Relaxed surfaces of PbSe2 (I4/mcm)

Miller indices refer to the conventional cell with roughly a = 6.6 Å, c = 7.5 Å. A slab's termination, or an adsorbate's site, needn't be the most stable one. Unless it was free, the lattice is the bulk crystal's, which may come from another functional.

A (001) slab with Se4 beyond the crystal's formula (10 Pb and 24 Se atoms), relaxed in r2SCAN+rVV10:
34
Lattice="6.4448 0 0 0 12.8896 0 0 0 26.0116" pbc="T T F"
Pb 0 0 7.583
Se 2.307 0.749 9.226
Se 0.756 4.133 9.164
Se 5.689 8.757 9.164
Se 4.138 12.141 9.226
Se 5.76 2.278 9.317
Se 4.148 5.736 9.259
Se 2.297 7.154 9.259
Se 0.685 10.612 9.317
Pb 3.115 3.395 10.841
Pb 3.33 9.494 10.841
Pb 0 6.445 11.068
Pb 0 0 11.253
Se 3.906 0.95 13.006
Se 0.959 2.57 13.006
Se 5.512 3.96 13.006
Se 2.511 5.503 13.006
Se 3.934 7.386 13.006
Se 0.933 8.929 13.006
Se 5.486 10.319 13.006
Se 2.539 11.94 13.006
Pb 0 0 14.759
Pb 0 6.445 14.943
Pb 3.115 3.395 15.171
Pb 3.33 9.494 15.171
Se 5.76 2.278 16.694
Se 0.685 10.612 16.694
Se 2.307 0.749 16.785
Se 0.756 4.133 16.847
Se 4.148 5.736 16.752
Se 2.297 7.154 16.752
Se 5.689 8.757 16.847
Se 4.138 12.141 16.785
Pb 0 0 18.428

A (001) slab with Se4 beyond the crystal's formula (10 Pb and 24 Se atoms), relaxed in r2SCAN+rVV10:
34
Lattice="6.4448 0 0 0 12.8896 0 0 0 26.0116" pbc="T T F"
Pb 0 0 7.558
Se 0.829 4.071 9.096
Se 5.616 8.819 9.096
Se 2.347 0.789 9.157
Se 5.721 2.315 9.249
Se 4.086 5.665 9.169
Se 2.359 7.225 9.169
Se 0.724 10.575 9.249
Se 4.098 12.1 9.157
Pb 3.124 3.389 10.901
Pb 0 6.445 10.926
Pb 3.321 9.501 10.901
Pb 0 0 11.205
Se 3.981 0.893 13.006
Se 0.903 2.533 13.006
Se 5.572 4.066 13.006
Se 2.445 5.558 13.006
Se 4 7.332 13.006
Se 0.872 8.824 13.006
Se 5.541 10.357 13.006
Se 2.464 11.997 13.006
Pb 0 0 14.807
Pb 3.124 3.389 15.11
Pb 0 6.445 15.085
Pb 3.321 9.501 15.11
Se 5.721 2.315 16.763
Se 4.086 5.665 16.843
Se 2.359 7.225 16.843
Se 0.724 10.575 16.763
Se 2.347 0.789 16.855
Se 0.829 4.071 16.916
Se 5.616 8.819 16.916
Se 4.098 12.1 16.855
Pb 0 0 18.454

A (001) slab with Se4 beyond the crystal's formula (12 Pb and 28 Se atoms, net moment 1.4 μB), relaxed in r2SCAN+rVV10:
40
Lattice="9.1144 0 0 0 9.1144 0 0 0 26.0116" pbc="T T F"
Se 6.836 1.119 7.258
Se 6.836 3.439 7.258
Se 5.658 6.836 7.316
Se 8.013 6.836 7.316
Se 2.279 5.679 7.409
Se 2.279 7.993 7.409
Pb 4.733 4.673 8.999
Pb 8.939 4.673 8.999
Pb 4.733 8.999 8.999
Pb 8.939 8.999 8.999
Se 6.836 5.658 11.003
Se 6.836 8.014 11.003
Se 2.279 1.103 11.132
Se 2.279 3.455 11.132
Se 1.097 6.836 11.104
Se 3.46 6.836 11.104
Se 5.665 2.279 11.166
Se 8.007 2.279 11.166
Pb 0.11 0 13.006
Pb 4.447 0 13.006
Pb 0.11 4.557 13.006
Pb 4.447 4.557 13.006
Se 5.665 6.836 14.846
Se 8.007 6.836 14.846
Se 1.097 2.279 14.908
Se 3.46 2.279 14.908
Se 2.279 5.66 14.879
Se 2.279 8.012 14.879
Se 6.836 1.1 15.008
Se 6.836 3.457 15.008
Pb 4.733 0.116 17.012
Pb 8.939 0.116 17.012
Pb 4.733 4.441 17.012
Pb 8.939 4.441 17.012
Se 2.279 1.121 18.602
Se 2.279 3.436 18.602
Se 5.658 2.279 18.696
Se 8.013 2.279 18.696
Se 6.836 5.676 18.753
Se 6.836 7.996 18.753

A (001) slab (6 Pb and 12 Se atoms), relaxed in r2SCAN+rVV10:
18
Lattice="6.4448 0 0 0 6.4448 0 0 0 26.0116" pbc="T T F"
Pb 0 0 7.521
Se 4.157 0.74 9.169
Se 0.74 2.287 9.169
Se 5.705 4.157 9.169
Se 2.287 5.705 9.169
Pb 3.222 3.222 10.94
Pb 0 0 11.204
Se 2.518 0.965 13.006
Se 5.48 2.518 13.006
Se 0.965 3.927 13.006
Se 3.927 5.48 13.006
Pb 0 0 14.807
Pb 3.222 3.222 15.071
Se 4.157 0.74 16.843
Se 0.74 2.287 16.843
Se 5.705 4.157 16.843
Se 2.287 5.705 16.843
Pb 0 0 18.49

A (001) slab with Se4 beyond the crystal's formula (6 Pb and 16 Se atoms), relaxed in r2SCAN+rVV10:
22
Lattice="6.4448 0 0 0 6.4448 0 0 0 26.0116" pbc="T T F"
Se 2.406 0.816 7.313
Se 5.628 2.406 7.313
Se 0.816 4.039 7.313
Se 4.039 5.628 7.313
Pb 0 0 8.981
Pb 3.222 3.222 8.981
Se 4.05 0.827 11.125
Se 0.827 2.395 11.125
Se 5.618 4.05 11.125
Se 2.395 5.618 11.125
Pb 0 0 13.006
Pb 3.222 3.222 13.006
Se 2.395 0.827 14.887
Se 5.618 2.395 14.887
Se 0.827 4.05 14.887
Se 4.05 5.618 14.887
Pb 0 0 17.031
Pb 3.222 3.222 17.031
Se 4.039 0.816 18.699
Se 0.816 2.406 18.699
Se 5.628 4.039 18.699
Se 2.406 5.628 18.699

A (001) slab (12 Pb and 24 Se atoms), relaxed in r2SCAN+rVV10:
36
Lattice="9.1144 0 0 0 9.1144 0 0 0 26.0116" pbc="T T F"
Se 6.836 1.093 7.343
Se 1.098 2.279 7.325
Se 3.459 2.279 7.325
Se 6.836 3.464 7.343
Pb 4.609 0.213 9.039
Pb 9.062 0.213 9.039
Pb 4.609 4.344 9.039
Pb 9.062 4.344 9.039
Se 5.64 2.279 10.914
Se 8.032 2.279 10.914
Se 2.279 1.088 11.054
Se 2.279 3.469 11.054
Se 6.836 5.649 11.093
Se 6.836 8.023 11.093
Se 1.093 6.836 11.199
Se 3.464 6.836 11.199
Pb 0.076 0 13.006
Pb 4.481 0 13.006
Pb 0.076 4.557 13.006
Pb 4.481 4.557 13.006
Se 1.093 2.279 14.812
Se 3.464 2.279 14.812
Se 6.836 1.092 14.918
Se 6.836 3.466 14.918
Se 2.279 5.645 14.957
Se 2.279 8.026 14.957
Se 5.64 6.836 15.098
Se 8.032 6.836 15.098
Pb 4.609 4.77 16.972
Pb 9.062 4.77 16.972
Pb 4.609 8.901 16.972
Pb 9.062 8.901 16.972
Se 6.836 5.65 18.668
Se 1.098 6.836 18.686
Se 3.459 6.836 18.686
Se 6.836 8.021 18.668

A (001) slab with Pb beyond the crystal's formula (12 Pb and 22 Se atoms), relaxed in r2SCAN+rVV10:
34
Lattice="9.1144 0 0 0 9.1144 0 0 0 26.0116" pbc="T T F"
Pb 4.807 8.961 7.55
Pb 8.865 8.961 7.55
Se 6.836 7.582 8.863
Se 5.654 2.197 9.095
Se 8.017 2.197 9.095
Se 2.279 3.553 9.142
Se 1.073 6.965 9.13
Se 3.484 6.965 9.13
Se 2.279 1.181 9.23
Pb 0.174 4.479 10.957
Pb 4.383 4.479 10.957
Pb 4.563 0.07 11.099
Pb 9.108 0.07 11.099
Se 1.088 2.356 12.86
Se 3.469 2.356 12.86
Se 2.279 5.669 12.863
Se 2.279 8.044 12.893
Se 6.836 1.07 13.119
Se 6.836 3.446 13.149
Se 5.646 6.758 13.152
Se 8.026 6.758 13.152
Pb 0.006 9.045 14.913
Pb 4.551 9.045 14.913
Pb 4.731 4.636 15.054
Pb 8.941 4.636 15.054
Se 6.836 7.933 16.782
Se 5.631 2.15 16.881
Se 8.041 2.15 16.881
Se 6.836 5.562 16.869
Se 1.097 6.917 16.917
Se 3.46 6.917 16.917
Se 2.279 1.532 17.148
Pb 0.25 0.154 18.462
Pb 4.307 0.154 18.462

A (001) slab with Se16 beyond the crystal's formula (8 Pb and 32 Se atoms), relaxed in r2SCAN+rVV10:
40
Lattice="6.4448 0 0 0 12.8896 0 0 0 26.0116" pbc="T T F"
Se 5.377 2.367 7.308
Se 2.155 7.3 7.308
Se 0.604 4 7.403
Se 3.826 5.668 7.403
Se 0.552 10.301 7.842
Se 3.774 12.256 7.842
Se 5.505 0.369 8.793
Se 2.283 9.298 8.793
Pb 2.964 3.386 9.124
Pb 6.187 6.282 9.124
Se 5.629 10.288 10.914
Se 2.407 12.269 10.914
Se 0.743 2.33 11.136
Se 5.597 4.099 11.131
Se 2.374 5.569 11.131
Se 3.966 7.337 11.136
Se 4.158 0.824 11.241
Se 0.936 8.844 11.241
Pb 3.222 3.32 13.006
Pb 0 6.347 13.006
Pb 3.222 9.855 13.006
Pb 0 12.702 13.006
Se 2.287 0.824 14.771
Se 5.509 8.844 14.771
Se 5.702 2.33 14.875
Se 0.848 4.099 14.881
Se 4.071 5.569 14.881
Se 2.479 7.337 14.875
Se 0.816 10.288 15.098
Se 4.038 12.269 15.098
Pb 3.481 3.386 16.888
Pb 0.258 6.282 16.888
Se 0.94 0.369 17.219
Se 4.162 9.298 17.219
Se 5.893 10.301 18.17
Se 2.67 12.256 18.17
Se 5.841 4 18.609
Se 2.619 5.668 18.609
Se 1.067 2.367 18.704
Se 4.29 7.3 18.704

A (001) slab with Pb beyond the crystal's formula (12 Pb and 22 Se atoms), relaxed in r2SCAN+rVV10:
34
Lattice="6.4448 0 0 0 12.8896 0 0 0 26.0116" pbc="T T F"
Se 3.919 12.05 7.172
Se 2.162 0.753 7.281
Se 6.128 9.611 7.663
Pb 3.561 9.885 8.917
Pb 6.408 12.263 8.862
Pb 2.976 2.695 9.212
Pb 6.382 7.171 9.164
Se 5.745 4.211 10.935
Se 2.223 5.813 10.94
Se 4.065 0.748 10.959
Se 0.733 2.302 10.973
Se 2.351 11.982 11.061
Se 4.169 7.177 11.184
Se 5.526 10.543 11.307
Se 0.653 8.76 11.366
Pb 3.232 3.471 12.879
Pb 0.052 0.019 13.022
Pb 3.17 9.648 12.989
Pb 6.435 6.196 13.133
Se 2.569 0.907 14.645
Se 4.141 12.014 14.704
Se 5.498 2.49 14.827
Se 2.49 7.365 15.039
Se 0.871 10.575 14.951
Se 0.999 3.854 15.071
Se 3.922 5.456 15.077
Se 5.602 8.92 15.052
Pb 3.286 2.496 16.847
Pb 0.247 6.972 16.799
Pb 3.259 10.294 17.149
Pb 6.107 12.672 17.094
Se 3.539 0.056 18.349
Se 1.06 8.914 18.731
Se 5.748 10.507 18.839
